Relaxed structures from a DFT study of interstitial Ni inside the layer in free-standing monolayer 1T-SnS2

They can include metastable forms and reference structures, such as a clean host or a free molecule. Learned potentials proposed many of the starting structures, and made any amorphous part.

A slab (NiS72Sn36), relaxed in rev-vdW-DF2:
109
Lattice="22.0974 0 0 -11.0487 19.1369 0 0 0 19" pbc="T T F"
S 20.252 1.081 7.842
S 7.353 17.007 7.838
S 5.527 1.073 7.907
S 9.205 1.069 7.893
S 12.88 1.075 7.898
S 0.029 4.242 7.894
S 3.694 4.249 7.906
S 18.388 4.247 7.886
S 7.367 4.254 7.905
S 11.044 4.255 7.902
S 14.716 4.256 7.898
S -1.84 7.44 7.87
S 1.848 7.44 7.884
S 5.529 7.438 7.894
S 9.207 7.439 7.904
S 12.884 7.44 7.892
S 16.567 7.441 7.881
S -3.684 10.63 7.872
S 0.004 10.63 7.872
S 3.688 10.627 7.882
S 7.373 10.621 7.903
S 11.043 10.622 7.904
S 14.728 10.626 7.884
S -5.525 13.822 7.873
S -1.84 13.823 7.872
S 1.844 13.821 7.869
S 5.548 13.802 7.889
S 12.872 13.8 7.896
S -7.357 17.038 7.898
S -3.681 17.016 7.885
S -0.002 17.017 7.881
S 3.676 17.037 7.885
S 11.073 16.995 7.851
S 1.811 1.044 8.001
S 16.578 1.061 7.961
S 9.209 13.847 7.987
Ni 9.22 18.071 8.823
Sn 20.254 3.146 9.327
Sn 5.563 15.971 9.322
Sn 12.858 15.965 9.336
Sn 3.722 0.004 9.414
Sn 7.375 -0.001 9.379
Sn 11.039 -0.001 9.375
Sn 14.691 0.006 9.397
Sn 1.865 3.218 9.412
Sn 5.535 3.195 9.399
Sn 9.207 3.191 9.389
Sn 12.878 3.196 9.392
Sn 16.547 3.223 9.397
Sn -3.679 6.374 9.355
Sn -0.004 6.373 9.358
Sn 3.687 6.386 9.377
Sn 7.367 6.378 9.39
Sn 11.047 6.378 9.389
Sn 14.727 6.388 9.374
Sn -5.522 9.568 9.362
Sn -1.84 9.567 9.353
Sn 1.841 9.569 9.362
Sn 5.52 9.561 9.376
Sn 9.207 9.556 9.396
Sn 12.896 9.56 9.377
Sn 7.353 12.723 9.406
Sn 11.065 12.72 9.408
Sn -7.366 12.762 9.36
Sn -3.682 12.758 9.355
Sn 0.002 12.758 9.353
Sn 3.687 12.764 9.356
Sn -5.528 15.946 9.362
Sn -1.84 15.946 9.363
Sn 1.849 15.947 9.354
Sn 18.26 0.092 9.601
Sn 0.152 0.081 9.683
Sn 9.216 15.772 9.655
S -1.843 5.289 10.826
S -3.677 8.502 10.841
S -0.004 8.503 10.842
S -5.521 11.698 10.843
S -1.84 11.694 10.837
S 1.842 11.7 10.841
S -7.385 14.894 10.832
S -3.684 14.88 10.844
S 0.007 14.881 10.841
S 3.708 14.9 10.823
S 3.705 2.139 10.896
S 7.374 2.123 10.874
S 11.042 2.123 10.87
S 14.711 2.138 10.882
S 18.396 2.204 10.94
S 1.847 5.342 10.871
S 5.525 5.325 10.873
S 9.207 5.316 10.875
S 12.889 5.324 10.87
S 16.567 5.34 10.865
S 3.678 8.509 10.859
S 7.359 8.5 10.872
S 11.056 8.5 10.872
S 14.738 8.507 10.858
S 5.506 11.678 10.868
S 9.208 11.67 10.891
S 12.911 11.674 10.872
S -5.495 18.065 10.874
S -1.839 18.067 10.859
S 1.818 18.067 10.865
S 5.451 18.05 10.937
S 0.009 2.219 10.965
S 7.297 14.833 10.953
S 11.121 14.824 10.962
S -9.116 18.036 10.971
S 9.21 18.073 11.162

A slab (NiS128Sn64), relaxed in r2SCAN+rVV10:
193
Lattice="29.2413 0 0 -14.6207 25.3237 0 0 0 19" pbc="T T F"
S 5.494 1.067 7.92
S 9.145 1.063 7.909
S 12.794 1.061 7.908
S 16.443 1.062 7.911
S 20.092 1.066 7.926
S 27.411 1.08 7.863
S 0.026 4.215 7.909
S 3.673 4.224 7.918
S 7.319 4.225 7.92
S 10.969 4.225 7.92
S 14.618 4.225 7.921
S 18.268 4.224 7.922
S 21.915 4.223 7.923
S 25.559 4.212 7.911
S -1.827 7.381 7.882
S 1.836 7.384 7.895
S 5.493 7.388 7.907
S 9.144 7.387 7.92
S 12.793 7.387 7.926
S 16.443 7.386 7.92
S 20.094 7.387 7.908
S 23.75 7.384 7.896
S -3.658 10.548 7.877
S 0.003 10.549 7.877
S 7.317 10.549 7.908
S 10.968 10.548 7.922
S 14.618 10.548 7.922
S 18.27 10.549 7.907
S 21.926 10.549 7.89
S 3.661 10.55 7.891
S -5.486 13.715 7.877
S -1.827 13.716 7.87
S 1.832 13.716 7.877
S 5.488 13.715 7.895
S 9.142 13.709 7.913
S 12.793 13.709 7.926
S 16.444 13.709 7.911
S 20.099 13.714 7.892
S -7.314 16.882 7.881
S -3.656 16.883 7.872
S 0.002 16.884 7.872
S 3.661 16.882 7.884
S 7.317 16.877 7.905
S 10.971 16.868 7.929
S 14.614 16.869 7.928
S 18.27 16.876 7.9
S -9.141 20.049 7.887
S 5.487 20.05 7.892
S 9.156 20.028 7.922
S 16.43 20.026 7.916
S -5.483 20.052 7.881
S -1.827 20.052 7.879
S 1.83 20.052 7.884
S -10.955 23.238 7.912
S -7.306 23.221 7.898
S -3.653 23.219 7.893
S 0.001 23.219 7.895
S 3.653 23.221 7.903
S 7.303 23.239 7.92
S 10.938 23.2 7.871
S 14.647 23.198 7.865
S 23.765 1.049 8.003
S 1.822 1.051 7.99
S 12.792 20.061 8.007
Ni 12.792 24.266 8.822
Sn 27.414 3.127 9.333
Sn -1.827 9.495 9.342
Sn -3.654 12.662 9.338
Sn 0 12.662 9.339
Sn -5.482 15.827 9.341
Sn -1.827 15.827 9.335
Sn 1.827 15.827 9.342
Sn -7.31 18.993 9.346
Sn -3.655 18.992 9.341
Sn 0 18.992 9.342
Sn 3.656 18.993 9.35
Sn 9.17 22.177 9.344
Sn 16.418 22.176 9.335
Sn 3.698 0.006 9.404
Sn 7.327 0.001 9.374
Sn 10.97 -0.001 9.369
Sn 14.616 -0.001 9.371
Sn 18.26 0.001 9.379
Sn 21.889 0.007 9.412
Sn 1.855 3.198 9.4
Sn 5.499 3.175 9.394
Sn 9.146 3.168 9.385
Sn 12.793 3.166 9.385
Sn 16.441 3.168 9.387
Sn 20.087 3.175 9.397
Sn 23.732 3.198 9.408
Sn -3.653 6.327 9.354
Sn -0.002 6.328 9.354
Sn 3.665 6.344 9.371
Sn 7.317 6.336 9.385
Sn 10.968 6.332 9.392
Sn 14.619 6.332 9.392
Sn 18.27 6.336 9.385
Sn 21.922 6.344 9.374
Sn -5.482 9.497 9.352
Sn 1.828 9.497 9.352
Sn 5.485 9.5 9.368
Sn 9.139 9.496 9.385
Sn 12.793 9.494 9.393
Sn 16.448 9.496 9.384
Sn 20.102 9.5 9.367
Sn -7.309 12.662 9.351
Sn 3.655 12.662 9.352
Sn 7.308 12.658 9.371
Sn 10.965 12.654 9.389
Sn 14.622 12.654 9.389
Sn 18.279 12.658 9.369
Sn -9.136 15.827 9.356
Sn 5.482 15.827 9.359
Sn 9.131 15.813 9.381
Sn 12.793 15.809 9.402
Sn 16.455 15.813 9.378
Sn -10.966 18.995 9.36
Sn 7.312 18.996 9.366
Sn 10.951 18.954 9.414
Sn 14.636 18.954 9.413
Sn -9.14 22.158 9.358
Sn -5.481 22.157 9.355
Sn -1.827 22.157 9.353
Sn 1.827 22.157 9.359
Sn 5.486 22.158 9.364
Sn 0.15 0.083 9.617
Sn 25.439 0.083 9.636
Sn 12.794 21.99 9.642
S 10.97 2.105 10.846
S 14.616 2.106 10.847
S -1.827 5.256 10.807
S 1.838 5.305 10.846
S 5.489 5.289 10.85
S 23.749 5.307 10.849
S -3.65 8.442 10.814
S -0.004 8.442 10.814
S 7.308 8.447 10.846
S 18.279 8.447 10.846
S 3.655 8.453 10.831
S 21.932 8.454 10.832
S -5.477 11.61 10.813
S -1.827 11.608 10.804
S 1.823 11.609 10.813
S 5.476 11.609 10.831
S 9.131 11.605 10.849
S 16.456 11.605 10.847
S 20.111 11.61 10.829
S -7.304 14.773 10.815
S -3.653 14.772 10.803
S -0.002 14.772 10.803
S 3.649 14.773 10.817
S 7.299 14.765 10.838
S 18.288 14.765 10.835
S -9.133 17.94 10.819
S -5.48 17.936 10.808
S -1.828 17.934 10.805
S 1.825 17.936 10.81
S 5.478 17.94 10.824
S -10.981 21.113 10.812
S -7.31 21.099 10.818
S -3.654 21.097 10.815
S -0.001 21.097 10.817
S 3.655 21.098 10.823
S 7.326 21.113 10.819
S -9.106 24.263 10.849
S -5.472 24.262 10.833
S -1.828 24.262 10.831
S 1.816 24.262 10.837
S 3.68 2.125 10.868
S 7.325 2.109 10.851
S 18.26 2.11 10.854
S 21.905 2.127 10.875
S 0.017 2.191 10.923
S 25.572 2.195 10.933
S 9.141 5.277 10.855
S 12.793 5.274 10.857
S 16.445 5.278 10.855
S 20.097 5.29 10.852
S 10.964 8.442 10.857
S 14.623 8.442 10.857
S 12.793 11.602 10.858
S 10.957 14.759 10.857
S 14.63 14.759 10.856
S 9.117 17.913 10.858
S 12.794 17.908 10.879
S 16.471 17.913 10.854
S 10.9 21.048 10.939
S 14.689 21.049 10.936
S -12.713 24.243 10.926
S 9.056 24.241 10.939
S 5.451 24.263 10.856
S 12.791 24.269 11.137
